Relaxed surfaces of CaYO4 (Cm)

Miller indices refer to the conventional cell with roughly a = 6.8 Å, b = 3.8 Å, c = 6.7 Å, beta = 95.6°. A slab's termination, or an adsorbate's site, needn't be the most stable one. Unless it was free, the lattice is the bulk crystal's, which may come from another functional.

A (010) slab with H added as an adsorbate (6 Ca, 1 H, 24 O and 6 Y atoms, net moment 1 μB), relaxed in r2SCAN with the first 18 atoms held:
37
Lattice="6.678 0 0 0.761 6.7366 0 0 0 24.5779" pbc="T T F"
O 2.939 4.281 5.601
O 6.359 2.302 6.379
Ca 6.582 0.078 6.539
O 4.294 0.367 6.532
Y 4.315 2.471 6.462
O 2.644 5.205 6.513
O 1.775 0.66 8.156
O 6.718 5.561 8.243
Y 4.532 5.824 8.178
O 2.343 1.859 8.275
Ca 6.996 3.334 8.286
O 4.546 3.576 8.294
O 4.13 0.172 10.089
O 6.308 2.147 10.105
Y 4.153 2.382 10.13
O 2.148 3.936 10.084
Ca 7.336 6.635 10.128
O 2.695 5.145 10.17
O 2.334 1.805 11.908
Y 4.471 5.739 11.943
O 1.762 0.603 11.951
Ca 7.008 3.28 11.954
O 4.547 3.514 11.988
O 6.621 5.524 11.972
O 2.6 5.246 13.416
Ca 7.292 6.67 13.728
O 6.32 2.142 13.843
O 4.102 0.19 13.92
Y 4.161 2.5 13.878
O 2.182 3.927 13.928
Y 3.621 5.758 15.299
Ca 7.057 3.482 15.402
O 4.835 4.022 15.4
O 1.997 1.466 15.638
O 1.298 5.617 15.889
H 1.032 6.173 16.625
O 2.647 0.969 16.695

A (010) slab (6 Ca, 24 O and 6 Y atoms, net moment 2 μB), relaxed in r2SCAN with the first 18 atoms held:
36
Lattice="6.678 0 0 0.761 6.7366 0 0 0 24.5779" pbc="T T F"
O 2.939 4.281 5.601
O 6.359 2.302 6.379
Ca 6.582 0.078 6.539
O 4.294 0.367 6.532
Y 4.315 2.471 6.462
O 2.644 5.205 6.513
O 1.775 0.66 8.156
O 6.718 5.561 8.243
Y 4.532 5.824 8.178
O 2.343 1.859 8.275
Ca 6.996 3.334 8.286
O 4.546 3.576 8.294
O 4.13 0.172 10.089
O 6.308 2.147 10.105
Y 4.153 2.382 10.13
O 2.148 3.936 10.084
Ca 7.336 6.635 10.128
O 2.695 5.145 10.17
O 1.761 0.637 11.948
Y 4.488 5.741 11.939
O 2.354 1.829 11.957
Ca 6.979 3.265 11.964
O 4.545 3.506 11.995
O 6.628 5.514 11.966
O 2.612 5.26 13.341
Ca 7.269 6.622 13.776
O 4.098 0.169 13.903
O 6.298 2.12 13.853
Y 4.159 2.464 13.874
O 2.133 4.06 13.964
Y 3.585 5.742 15.31
O 4.773 3.976 15.397
Ca 6.964 3.411 15.502
O 1.957 1.413 15.555
O 1.374 5.392 15.737
O 2.662 0.999 16.613

A (001) slab (4 Ca, 16 O and 4 Y atoms, net moment 1 μB), relaxed in r2SCAN with the first 8 atoms held:
24
Lattice="3.7112 0 0 0 6.7795 0 0 0 26.7925" pbc="T T F"
O 1.856 1.204 11.973
O 0 4.594 11.973
Ca 0 0.021 12.507
Ca 1.856 3.411 12.507
O 0 2.545 14.286
O 1.856 5.935 14.286
O 0 1.285 14.711
O 1.856 4.675 14.711
O 0 3.227 7.623
O 1.856 6.617 7.63
O 0 2.056 8.105
O 1.856 5.446 8.117
Y 1.856 1.2 9.841
Y 0 4.592 9.841
O 0 0.016 10.032
O 1.856 3.404 10.029
Y 1.856 0.499 16.153
Y 0 3.889 16.153
O 1.856 2.686 16.605
O 0 6.075 16.606
O 1.856 0.486 18.641
O 0 3.876 18.641
Ca 1.856 2.697 18.81
Ca 0 6.087 18.81

A (201) slab (8 Ca, 32 O and 8 Y atoms), relaxed in r2SCAN with the first 20 atoms held:
48
Lattice="3.7112 0 0 0 15.6419 0 0 0 25.956" pbc="T T F"
O 1.856 6.652 11.196
O 0 14.473 11.196
Y 0 4.735 11.419
Y 1.856 12.555 11.419
Ca 1.856 1.826 11.832
Ca 0 9.647 11.832
O 1.856 7.68 12.04
O 0 15.501 12.04
O 0 2.906 12.554
O 1.856 10.727 12.554
O 0 5.712 13.402
O 1.856 13.533 13.402
O 1.856 0.625 14.072
O 0 8.446 14.072
Y 1.856 6.529 14.295
Y 0 14.35 14.295
Ca 0 3.62 14.708
Ca 1.856 11.441 14.708
O 1.856 1.653 14.916
O 0 9.474 14.916
O 0 2.072 7.826
O 1.856 9.893 7.826
O 0 4.828 8.299
O 1.856 12.649 8.299
Y 1.856 2.881 8.524
Y 0 10.702 8.524
O 0 6.069 8.75
O 1.856 13.89 8.75
Ca 0 0.095 9.004
Ca 1.856 7.916 9.004
O 1.856 1.063 9.748
O 0 8.884 9.748
O 1.856 3.937 10.525
O 0 11.758 10.525
O 1.856 4.684 15.446
O 0 12.505 15.446
O 1.856 7.544 16.231
O 0 15.365 16.231
Y 1.856 0.447 17.147
Y 0 8.268 17.147
Ca 1.856 5.382 17.618
Ca 0 13.203 17.618
O 0 2.088 17.683
O 1.856 9.909 17.683
O 0 3.417 17.8
O 1.856 11.238 17.8
O 0 6.49 18.178
O 1.856 14.312 18.178

A (22-1) slab (14 Ca, 56 O and 14 Y atoms, net moment 0.2 μB), relaxed in r2SCAN with the first 32 atoms held:
84
Lattice="7.7288 0 0 -3.097 13.5115 0 0 0 26.7707" pbc="T T F"
Ca 0.282 1.245 11.31
Ca 4.146 1.245 11.31
Y 2.213 4.081 11.844
Y 6.077 4.081 11.844
O -0.507 6.331 12.052
O 3.357 6.331 12.052
O 2.217 1.968 12.25
O 6.082 1.968 12.25
O -2.156 10.728 12.446
O 1.708 10.728 12.446
O 0.598 6.027 12.726
O 4.462 6.027 12.726
Ca 1.707 8.306 12.908
Ca 5.571 8.306 12.908
Y -0.227 11.142 13.443
Y 3.638 11.142 13.443
O -2.947 13.392 13.65
O 0.917 13.392 13.65
O -0.222 9.029 13.849
O 3.642 9.029 13.849
O 2.366 4.278 14.045
O 6.23 4.278 14.045
O -1.842 13.088 14.324
O 2.023 13.088 14.324
Ca 2.364 1.855 14.507
Ca 6.229 1.855 14.507
Y 0.431 4.692 15.041
Y 4.295 4.692 15.041
O 1.575 6.942 15.249
O 5.439 6.942 15.249
O 0.435 2.579 15.448
O 4.3 2.579 15.448
O 2.092 3.007 7.751
O 5.957 2.992 7.776
Ca 2.1 0.848 8.26
Ca 5.965 0.828 8.315
Y 0.157 3.542 8.6
Y 4.021 3.539 8.601
O 5.059 5.829 8.736
O 1.197 5.827 8.755
O 0.175 1.345 9.053
O 4.016 1.345 9.053
O 6.275 5.618 9.235
O 2.403 5.6 9.271
O 3.596 10.041 9.304
O -0.266 10.08 9.35
Ca -0.265 7.795 9.795
Ca 3.596 7.774 9.784
Y -2.22 10.506 10.239
Y 1.681 10.512 10.237
O -1.166 12.825 10.247
O 2.676 12.847 10.272
O 1.661 8.375 10.674
O 5.517 8.371 10.673
O 0.278 3.698 10.803
O 4.145 3.699 10.803
O 3.745 12.508 11.058
O -0.163 12.575 11.099
O -0.116 11.416 15.602
O 3.748 11.416 15.603
O -1.249 6.693 16.046
O 2.616 6.693 16.046
Ca -0.126 8.981 16.154
Ca 3.739 8.981 16.154
Y -2.066 11.786 16.551
Y 1.798 11.786 16.551
O -2.051 9.788 16.986
O 1.813 9.788 16.987
O 0.555 4.902 17.186
O 4.419 4.903 17.187
O 2.233 0.226 17.428
O 6.098 0.222 17.436
O 3.548 0.137 17.572
O 7.413 0.136 17.575
Ca 0.561 2.509 17.766
Ca 4.425 2.509 17.766
Y 2.478 5.295 18.256
Y 6.343 5.295 18.256
O 2.491 3.283 18.566
O 6.355 3.283 18.566
O 0.57 6.905 18.956
O 4.435 6.905 18.96
O 0.532 5.888 19.795
O 4.396 5.887 19.797

A (101) slab (6 Ca, 24 O and 6 Y atoms, net moment 0.7 μB), relaxed in r2SCAN with the first 15 atoms held:
36
Lattice="3.7112 0 0 0 10.0359 0 0 0 28.8812" pbc="T T F"
O 0 4.473 12.133
O 0 1.662 12.274
O 0 8.766 12.266
O 0 5.7 12.647
Y 1.856 2.7 12.896
Ca 0 0.032 14.125
O 1.856 7.016 14.374
O 1.856 1.273 14.507
O 1.856 4.205 14.516
O 1.856 8.243 14.888
Y 0 5.243 15.137
Ca 1.856 2.575 16.367
O 0 9.559 16.615
O 0 3.816 16.749
O 0 6.748 16.757
O 0 9.397 7.402
O 0 0.491 7.927
O 0 6.507 8.028
Y 1.856 7.432 8.508
Ca 0 4.941 9.75
O 1.856 1.82 9.995
O 1.856 3.151 10.023
O 1.856 9.124 9.973
O 1.856 6.109 10.178
Y 0 0.142 10.642
Ca 1.856 7.511 11.963
O 0 0.887 16.961
Y 1.856 7.905 17.272
Ca 0 5.222 18.564
O 1.856 9.474 18.826
O 1.856 6.511 19.058
Y 0 0.495 19.299
O 1.856 2.191 19.333
O 1.856 3.529 19.348
Ca 1.856 8.12 20.667
O 0 9.232 20.966

A (21-1) slab (10 Ca, 40 O and 10 Y atoms, net moment 2 μB), relaxed in r2SCAN with the first 23 atoms held:
60
Lattice="7.6399 0 0 -3.3693 9.1002 0 0 0 27.7265" pbc="T T F"
O -2.171 8.592 11.672
Ca 7.047 1.274 11.946
O 1.939 2.245 11.86
O 2.197 8.675 12.158
O -1.501 5.74 12.453
Y 4.93 3.908 12.748
O 2.432 2.952 12.872
Ca 0.641 4.734 13.147
O 3.173 5.704 13.061
O -0.84 3.034 13.359
O 3.103 0.1 13.653
Y -1.476 7.367 13.949
O 3.666 6.411 14.073
O 0.136 0.064 14.261
Ca 1.875 8.194 14.348
O 0.394 6.494 14.56
O 4.337 3.559 14.854
Y 3.127 1.727 15.15
O 0.629 0.771 15.274
Ca 6.478 2.553 15.548
O 1.37 3.523 15.462
O 4.997 0.853 15.76
O -2.069 7.019 16.055
O -1.421 8.195 7.431
O 2.116 0.421 7.542
O 5.419 1.143 7.926
Y 0.97 8.457 7.985
Ca 7.526 0.075 8.494
O 2.713 7.497 8.524
O -0.811 4.642 8.981
Y 5.647 2.844 9.201
O 3.575 4.2 9.41
Ca 1.15 3.747 9.647
O -0.11 1.918 9.786
O 0.223 8.121 9.957
O 4.111 4.975 10.358
Y -0.938 6.25 10.387
O -2.741 7.954 10.572
Ca 2.552 6.965 10.715
O 0.974 5.408 11.032
O 4.906 2.281 11.212
Y 3.691 0.472 11.588
Y 4.353 5.191 16.375
O 1.787 4.189 16.536
Ca 0.065 6.055 16.791
O 2.618 6.981 16.82
O -1.375 4.284 16.995
O 2.471 1.381 17.21
Y -2.091 8.644 17.467
O 3.14 7.896 17.63
Ca 4.566 0.307 18.009
O -0.356 7.809 18.167
O 3.806 4.648 18.363
O -0.322 1.148 18.498
Y 2.54 2.99 18.675
O 0.131 2.245 19.094
Ca 5.715 3.69 19.071
O 0.845 4.874 19.317
O 4.255 2.071 19.366
O 0.036 4.806 20.283

A (101) slab (12 Ca, 48 O and 12 Y atoms, net moment 2.1 μB), relaxed in r2SCAN with the first 30 atoms held:
72
Lattice="7.4223 0 0 0 10.0359 0 0 0 28.8895" pbc="T T F"
O 1.856 1.93 12.133
O 5.567 1.93 12.133
O 1.856 6.223 12.266
O 5.567 6.223 12.266
O 1.856 9.155 12.274
O 5.567 9.155 12.274
O 1.856 3.157 12.647
O 5.567 3.157 12.647
Y 0 0.157 12.896
Y 3.711 0.157 12.896
Ca 1.856 7.525 14.125
Ca 5.567 7.525 14.125
O 0 4.473 14.374
O 3.711 4.473 14.374
O 0 1.662 14.516
O 3.711 1.662 14.516
O 0 8.766 14.507
O 3.711 8.766 14.507
O 0 5.7 14.888
O 3.711 5.7 14.888
Y 1.856 2.7 15.137
Y 5.567 2.7 15.137
Ca 0 0.032 16.367
Ca 3.711 0.032 16.367
O 1.856 7.016 16.615
O 5.567 7.016 16.615
O 1.856 1.273 16.749
O 5.567 1.273 16.749
O 1.856 4.205 16.757
O 5.567 4.205 16.757
O 1.856 5.189 7.245
O 5.567 6.759 7.575
O 1.856 3.833 7.89
O 5.567 3.952 8.031
O 5.567 7.946 8.024
Y 3.751 4.94 8.471
Y 7.382 4.94 8.471
Ca 1.856 2.365 9.82
Ca 5.567 2.415 9.762
O 0.009 0.605 10.031
O 3.702 0.605 10.031
O 0.015 6.585 9.975
O 3.697 6.585 9.975
O 0.024 9.309 9.988
O 3.687 9.309 9.988
O 0.036 3.578 10.139
O 3.676 3.578 10.139
Y 5.567 7.645 10.628
Y 1.856 7.621 10.662
Ca 0.002 4.949 11.95
Ca 3.71 4.949 11.95
O 1.856 8.286 17.061
O 5.567 8.287 17.058
Y 3.712 5.284 17.36
Y 7.421 5.284 17.36
Ca 1.856 2.574 18.6
Ca 5.567 2.594 18.585
O 3.757 6.868 18.893
O 7.376 6.868 18.893
O 3.717 3.881 19.056
O 7.417 3.881 19.056
O 3.771 9.648 19.102
O 7.363 9.648 19.102
O 3.773 0.938 19.217
O 7.36 0.938 19.217
Y 1.856 7.932 19.529
Y 5.567 7.931 19.507
Ca 3.736 5.425 20.739
Ca 7.398 5.425 20.739
O 1.856 6.405 21.002
O 5.567 6.564 21.083
O 1.856 9.392 21.172

A (301) slab (12 Ca, 48 O and 12 Y atoms, net moment 2 μB), relaxed in r2SCAN with the first 32 atoms held:
72
Lattice="3.7112 0 0 0 21.8588 0 0 0 28.5016" pbc="T T F"
Y 0 4.369 11.735
O 0 21.313 11.709
Ca 1.856 1.431 11.762
O 1.856 6.299 11.766
O 0 11.43 11.771
O 0 2.406 12.619
O 1.856 7.207 12.738
Ca 0 9.184 12.791
Y 1.856 12.122 12.764
O 0 14.052 12.795
O 1.856 19.183 12.8
O 1.856 10.159 13.648
O 0 5.077 13.829
O 0 14.96 13.767
Ca 1.856 16.937 13.82
Y 0 19.875 13.793
O 1.856 21.805 13.824
O 0 17.912 14.677
O 1.856 0.854 14.796
Ca 0 2.832 14.849
Y 1.856 5.769 14.822
O 0 7.699 14.853
O 1.856 12.83 14.859
O 1.856 3.806 15.706
O 0 8.607 15.825
Ca 1.856 10.584 15.878
Y 0 13.522 15.851
O 1.856 15.452 15.882
O 0 20.583 15.888
O 0 11.559 16.735
O 1.856 16.36 16.854
Y 1.856 21.275 16.88
O 0 2.334 7.809
O 1.856 20.485 7.771
O 1.856 19.302 8.175
Y 1.856 3.064 8.609
Ca 0 0.282 8.713
O 0 4.922 8.658
O 1.856 9.955 8.843
O 0 6.112 9.251
O 1.856 1.061 9.568
Y 0 10.662 9.647
O 1.856 12.61 9.682
Ca 1.856 7.844 9.757
O 0 17.653 9.889
O 1.856 13.773 10.318
O 0 8.706 10.626
O 1.856 3.727 10.743
Y 1.856 18.373 10.703
O 0 20.474 10.669
Ca 0 15.529 10.787
O 1.856 16.417 11.647
O 1.856 6.516 16.883
Ca 0 18.337 16.876
O 0 1.161 17.331
O 1.856 19.249 17.763
Ca 1.856 4.149 17.948
Y 0 7.089 17.906
O 0 14.261 17.907
O 0 2.329 18.197
O 0 5.222 18.733
O 1.856 8.653 18.655
O 1.856 9.968 18.883
Y 1.856 14.838 18.922
Ca 0 11.919 18.985
O 1.856 21.768 19.022
Y 0 0.519 19.744
O 1.856 12.937 19.695
O 0 16.329 19.733
O 0 17.641 19.969
Ca 1.856 19.541 20.041
O 0 20.572 20.761

A (021) slab (12 Ca, 48 O and 12 Y atoms), relaxed in r2SCAN with the first 28 atoms held:
72
Lattice="6.7795 0 0 -1.4991 13.7806 0 0 0 25.5431" pbc="T T F"
Ca 3.369 0.524 10.745
Ca -0.77 7.414 10.745
O 3.485 5.701 11.224
O -0.655 12.591 11.224
O 4.745 5.291 11.339
O 0.605 12.182 11.339
Y 2.18 3.61 11.809
Y 4.82 10.501 11.809
O -0.02 3.399 11.868
O 2.621 10.289 11.868
O 2.186 1.538 12.388
O 4.826 8.428 12.388
Ca -0.021 1.024 12.532
Ca 2.619 7.914 12.532
O 0.095 6.201 13.011
O 2.735 13.091 13.011
O 1.355 5.791 13.126
O 3.995 12.681 13.126
Y 5.57 4.11 13.596
Y 1.431 11.001 13.596
O 3.37 3.898 13.655
O -0.769 10.789 13.655
O 5.575 2.037 14.175
O 1.436 8.928 14.175
Ca 3.369 1.523 14.319
Ca -0.77 8.414 14.319
O 3.485 6.7 14.798
O -0.655 13.591 14.798
O 3.072 2.911 6.132
O -1.048 9.764 6.135
O 3.242 4.037 6.718
O -0.908 10.907 6.696
Y 2.035 2.54 8.287
Y 4.675 9.43 8.287
O -0.053 2.337 8.437
O 2.586 9.227 8.437
O 2.111 0.559 8.875
O 4.751 7.449 8.875
Ca 6.751 0.114 9.071
Ca 2.613 7.005 9.07
O 1.409 4.823 9.304
O 4.05 11.712 9.303
O 0.153 5.212 9.535
O 2.794 12.102 9.534
O 3.338 2.953 10.023
Y 5.559 3.123 10.028
O -0.801 9.843 10.022
Y 1.42 10.014 10.028
O 5.542 1.054 10.66
O 1.403 7.944 10.659
O 4.784 6.222 14.933
O 0.645 13.111 14.933
O 0.063 4.428 15.398
Y 2.269 4.655 15.374
O 2.704 11.318 15.398
Y 4.91 11.545 15.375
O 2.262 2.532 16.018
O 4.903 9.423 16.018
Ca 0.058 2.118 16.069
Ca 2.699 9.009 16.068
Y 5.534 5.167 17.033
Y 1.395 12.058 17.033
O 4.175 0.375 17.097
O 0.034 7.265 17.1
O 3.438 4.867 17.177
O -0.701 11.758 17.177
O 5.697 3.176 17.688
O 1.559 10.066 17.687
Ca 3.576 2.688 17.798
Ca -0.562 9.578 17.799
O 3.448 0.271 18.228
O -0.694 7.161 18.23

A (313) slab (16 Ca, 64 O and 16 Y atoms), relaxed in r2SCAN with the first 36 atoms held:
96
Lattice="10.0359 0 0 -4.9499 12.002 0 0 0 26.8511" pbc="T T F"
Y 7.336 2.182 11.823
O 5.563 4.189 11.808
Y -0.157 8.183 11.823
O -1.93 10.19 11.808
O -1.662 4.136 11.94
O 1.27 4.139 11.932
O 0.881 10.137 11.94
O 3.813 10.14 11.932
Ca 10.004 0.002 12.271
O 4.336 3.997 12.285
Ca 2.511 6.003 12.271
O -3.157 9.998 12.285
O 3.02 1.63 13.194
Y 7.336 5.625 13.21
O 5.563 7.631 13.194
Y -0.157 11.626 13.21
O 5.831 1.577 13.326
O 8.763 1.581 13.318
O -1.662 7.578 13.326
O 1.27 7.582 13.318
O 1.793 1.438 13.671
Ca -0.032 3.445 13.657
O 4.336 7.439 13.671
Ca 2.511 9.446 13.657
Y 4.793 3.067 14.596
O 3.02 5.073 14.58
Y -2.7 9.068 14.596
O -4.473 11.074 14.58
O -1.273 5.023 14.704
O 5.831 5.02 14.712
O -1.662 11.021 14.712
O 1.27 11.024 14.704
Ca 7.461 0.886 15.043
Ca -0.032 6.887 15.043
O 1.793 4.881 15.057
O 4.336 10.882 15.057
O 0.857 5.882 7.65
O 3.401 11.883 7.652
Y 2.562 4.015 7.841
Y 5.106 10.016 7.841
O 3.553 5.856 7.934
O -3.94 11.857 7.935
O 2.169 11.773 8.05
O -0.374 5.775 8.052
Y -0.066 1.322 9.125
O 0.949 3.297 9.078
O 8.254 3.315 9.091
Y 2.477 7.323 9.125
O 0.761 9.317 9.092
O 3.492 9.297 9.078
O 3.843 3.348 9.223
O -3.649 9.35 9.223
O 7.021 3.333 9.572
Ca 5.116 5.137 9.581
O -0.472 9.337 9.574
Ca -2.376 11.138 9.581
Y -0.156 4.754 10.402
Y 2.387 10.755 10.402
O 5.662 0.638 10.58
O 1.339 0.736 10.614
O 8.421 0.678 10.575
O -1.831 6.641 10.58
O 0.928 6.679 10.575
O 3.882 6.737 10.614
O 4.347 0.572 10.747
O 6.89 6.575 10.749
Ca 2.615 2.576 10.961
Ca 5.157 8.577 10.961
Y 2.127 0.496 15.899
Y 4.67 6.498 15.899
O 0.461 2.431 16.114
O 3.24 2.434 16.089
O 3.002 8.432 16.11
O 5.784 8.434 16.089
O 6.203 2.449 16.167
O -1.29 8.45 16.166
O -0.855 2.367 16.261
O 1.687 8.368 16.261
Ca 7.497 4.32 16.408
Ca 0.004 10.321 16.407
Y 2.119 4.005 17.292
Y 4.665 10.006 17.291
O -0.111 5.054 17.447
O 3.279 5.798 17.396
O 2.431 11.039 17.449
O -4.213 11.8 17.397
O 6.194 5.835 17.562
O -1.299 11.836 17.562
Ca 4.7 1.806 17.718
Ca -2.79 7.804 17.719
O 0.144 4.357 18.555
O 2.685 10.331 18.551
O 3.607 3.373 18.81
O 6.154 9.373 18.809
Ca 4.603 5.267 18.971
Ca -2.888 11.268 18.971

A (010) slab with CO added as an adsorbate (1 C, 6 Ca, 25 O and 6 Y atoms), relaxed in r2SCAN with the first 18 atoms held:
38
Lattice="6.678 0 0 0.761 6.7366 0 0 0 24.5779" pbc="T T F"
O 2.939 4.281 5.601
O 6.359 2.302 6.379
Ca 6.582 0.078 6.539
O 4.294 0.367 6.532
Y 4.315 2.471 6.462
O 2.644 5.205 6.513
O 1.775 0.66 8.156
O 6.718 5.561 8.243
Y 4.532 5.824 8.178
O 2.343 1.859 8.275
Ca 6.996 3.334 8.286
O 4.546 3.576 8.294
O 4.13 0.172 10.089
O 6.308 2.147 10.105
Y 4.153 2.382 10.13
O 2.148 3.936 10.084
Ca 7.336 6.635 10.128
O 2.695 5.145 10.17
O 2.318 1.793 11.903
Y 4.474 5.755 11.949
O 1.758 0.581 11.962
Ca 7.003 3.275 11.99
O 4.526 3.539 11.982
O 6.643 5.515 11.954
Ca 7.414 6.644 13.657
O 4.157 0.264 13.816
O 6.323 2.118 13.841
O 2.788 5.27 13.767
Y 4.145 2.578 13.877
O 2.064 4.016 14.086
O 4.847 3.969 15.406
Y 4.146 5.946 15.454
Ca 6.998 3.242 15.573
O 1.143 0.118 15.997
O 2.091 1.243 16.039
O 6.552 6.117 16.214
C 6.532 0.375 16.49
O 6.274 1.451 17.007

A (010) slab with CO added as an adsorbate (1 C, 6 Ca, 25 O and 6 Y atoms), relaxed in r2SCAN with the first 18 atoms held:
38
Lattice="6.678 0 0 0.761 6.7366 0 0 0 24.5779" pbc="T T F"
O 2.939 4.281 5.601
O 6.359 2.302 6.379
Ca 6.582 0.078 6.539
O 4.294 0.367 6.532
Y 4.315 2.471 6.462
O 2.644 5.205 6.513
O 1.775 0.66 8.156
O 6.718 5.561 8.243
Y 4.532 5.824 8.178
O 2.343 1.859 8.275
Ca 6.996 3.334 8.286
O 4.546 3.576 8.294
O 4.13 0.172 10.089
O 6.308 2.147 10.105
Y 4.153 2.382 10.13
O 2.148 3.936 10.084
Ca 7.336 6.635 10.128
O 2.695 5.145 10.17
O 2.317 1.775 11.918
Y 4.535 5.751 11.949
O 1.767 0.567 11.996
Ca 6.956 3.265 11.95
O 4.508 3.541 11.983
O 6.69 5.514 11.973
O 4.171 0.204 13.783
O 6.326 2.193 13.832
O 2.728 5.23 13.819
Ca 7.372 6.699 13.799
Y 4.139 2.445 13.882
O 2.152 4.034 13.925
O 2.234 1.837 15.472
Ca 6.954 3.43 15.546
O 4.655 3.716 15.552
Y 4.694 5.837 15.631
O 6.743 5.656 15.711
O 2.581 0.977 16.425
C 2.959 4.653 17.392
O 2.191 3.903 17.745

A (010) slab with CO added as an adsorbate (1 C, 6 Ca, 25 O and 6 Y atoms), relaxed in r2SCAN with the first 18 atoms held:
38
Lattice="6.678 0 0 0.761 6.7366 0 0 0 24.5779" pbc="T T F"
O 2.939 4.281 5.601
O 6.359 2.302 6.379
Ca 6.582 0.078 6.539
O 4.294 0.367 6.532
Y 4.315 2.471 6.462
O 2.644 5.205 6.513
O 1.775 0.66 8.156
O 6.718 5.561 8.243
Y 4.532 5.824 8.178
O 2.343 1.859 8.275
Ca 6.996 3.334 8.286
O 4.546 3.576 8.294
O 4.13 0.172 10.089
O 6.308 2.147 10.105
Y 4.153 2.382 10.13
O 2.148 3.936 10.084
Ca 7.336 6.635 10.128
O 2.695 5.145 10.17
O 2.32 1.774 11.916
Ca 6.958 3.267 11.942
O 1.77 0.566 11.993
O 4.51 3.543 11.983
O 6.69 5.517 11.973
Y 4.537 5.752 11.955
O 4.17 0.199 13.803
O 6.331 2.183 13.815
O 2.721 5.226 13.791
Ca 7.375 6.697 13.791
Y 4.146 2.444 13.886
O 2.153 4.028 13.905
O 2.231 1.854 15.485
Ca 6.965 3.419 15.518
O 4.678 3.715 15.544
Y 4.681 5.815 15.645
O 6.762 5.65 15.705
O 2.381 0.845 16.339
C 5.894 6.275 17.939
O 6.72 6.41 18.699

A (010) slab with CO added as an adsorbate (1 C, 6 Ca, 25 O and 6 Y atoms), relaxed in r2SCAN with the first 18 atoms held:
38
Lattice="6.678 0 0 0.761 6.7366 0 0 0 24.5779" pbc="T T F"
O 2.939 4.281 5.601
O 6.359 2.302 6.379
Ca 6.582 0.078 6.539
O 4.294 0.367 6.532
Y 4.315 2.471 6.462
O 2.644 5.205 6.513
O 1.775 0.66 8.156
O 6.718 5.561 8.243
Y 4.532 5.824 8.178
O 2.343 1.859 8.275
Ca 6.996 3.334 8.286
O 4.546 3.576 8.294
O 4.13 0.172 10.089
O 6.308 2.147 10.105
Y 4.153 2.382 10.13
O 2.148 3.936 10.084
Ca 7.336 6.635 10.128
O 2.695 5.145 10.17
O 2.316 1.777 11.91
Y 4.533 5.75 11.944
O 1.765 0.57 11.996
Ca 6.957 3.265 11.952
O 4.51 3.54 11.984
O 6.687 5.515 11.973
O 4.164 0.206 13.778
O 6.334 2.191 13.838
O 2.717 5.232 13.802
Ca 7.366 6.699 13.8
Y 4.152 2.455 13.89
O 2.146 4.034 13.928
O 4.656 3.744 15.533
O 2.293 1.837 15.56
Ca 6.947 3.438 15.562
Y 4.675 5.842 15.609
O 6.723 5.692 15.727
O 2.502 0.89 16.473
C 6.649 1.552 17.641
O 6.489 0.85 18.506

A (010) slab with CO added as an adsorbate (1 C, 6 Ca, 25 O and 6 Y atoms), relaxed in r2SCAN with the first 18 atoms held:
38
Lattice="6.678 0 0 0.761 6.7366 0 0 0 24.5779" pbc="T T F"
O 2.939 4.281 5.601
O 6.359 2.302 6.379
Ca 6.582 0.078 6.539
O 4.294 0.367 6.532
Y 4.315 2.471 6.462
O 2.644 5.205 6.513
O 1.775 0.66 8.156
O 6.718 5.561 8.243
Y 4.532 5.824 8.178
O 2.343 1.859 8.275
Ca 6.996 3.334 8.286
O 4.546 3.576 8.294
O 4.13 0.172 10.089
O 6.308 2.147 10.105
Y 4.153 2.382 10.13
O 2.148 3.936 10.084
Ca 7.336 6.635 10.128
O 2.695 5.145 10.17
O 2.219 1.721 11.765
Y 4.488 5.758 11.909
O 1.689 0.52 11.972
Ca 6.98 3.292 12.012
O 4.538 3.522 11.981
O 6.636 5.542 11.997
O 4.019 0.326 13.706
O 2.82 4.889 13.732
Ca 6.454 0.02 13.82
O 2.088 3.645 13.772
Y 4.166 2.496 13.877
O 6.289 2.32 14.055
O 2.327 5.667 14.84
Ca 0.543 3.726 15.6
O 6.318 5.674 15.623
Y 4.377 6.22 15.679
O 4.22 3.75 15.999
O 3.409 1.697 16.149
C 3.288 2.965 16.48
O 2.303 3.387 17.12

A (010) slab (6 Ca, 24 O and 6 Y atoms), relaxed in r2SCAN+rVV10:
36
Lattice="6.615 0 0 0.7394 6.7366 0 0 0 24.5316" pbc="T T F"
O 2.877 4.278 6.863
O 6.299 2.305 7.611
Y 4.253 2.466 7.703
Ca 6.524 0.081 7.778
O 4.236 0.361 7.773
O 2.582 5.193 7.785
O 1.745 0.664 9.408
Y 4.466 5.818 9.426
O 2.326 1.859 9.522
Ca 6.937 3.342 9.514
O 4.495 3.574 9.528
O 6.649 5.564 9.483
O 4.096 0.176 11.322
O 6.264 2.154 11.331
O 2.118 3.938 11.316
Y 4.111 2.38 11.36
O 2.675 5.143 11.393
Ca 7.274 6.646 11.358
O 2.305 1.775 13.134
O 1.748 0.57 13.213
Ca 6.904 3.278 13.171
O 4.465 3.544 13.208
O 6.634 5.522 13.199
Y 4.481 5.749 13.169
O 4.125 0.207 15.001
O 6.279 2.197 15.047
O 2.696 5.228 15.008
Ca 7.306 6.711 15.015
Y 4.096 2.451 15.104
O 2.114 4.033 15.121
O 2.212 1.825 16.745
Ca 6.893 3.45 16.751
O 4.605 3.729 16.757
Y 4.622 5.835 16.826
O 6.668 5.674 16.918
O 2.506 0.91 17.666
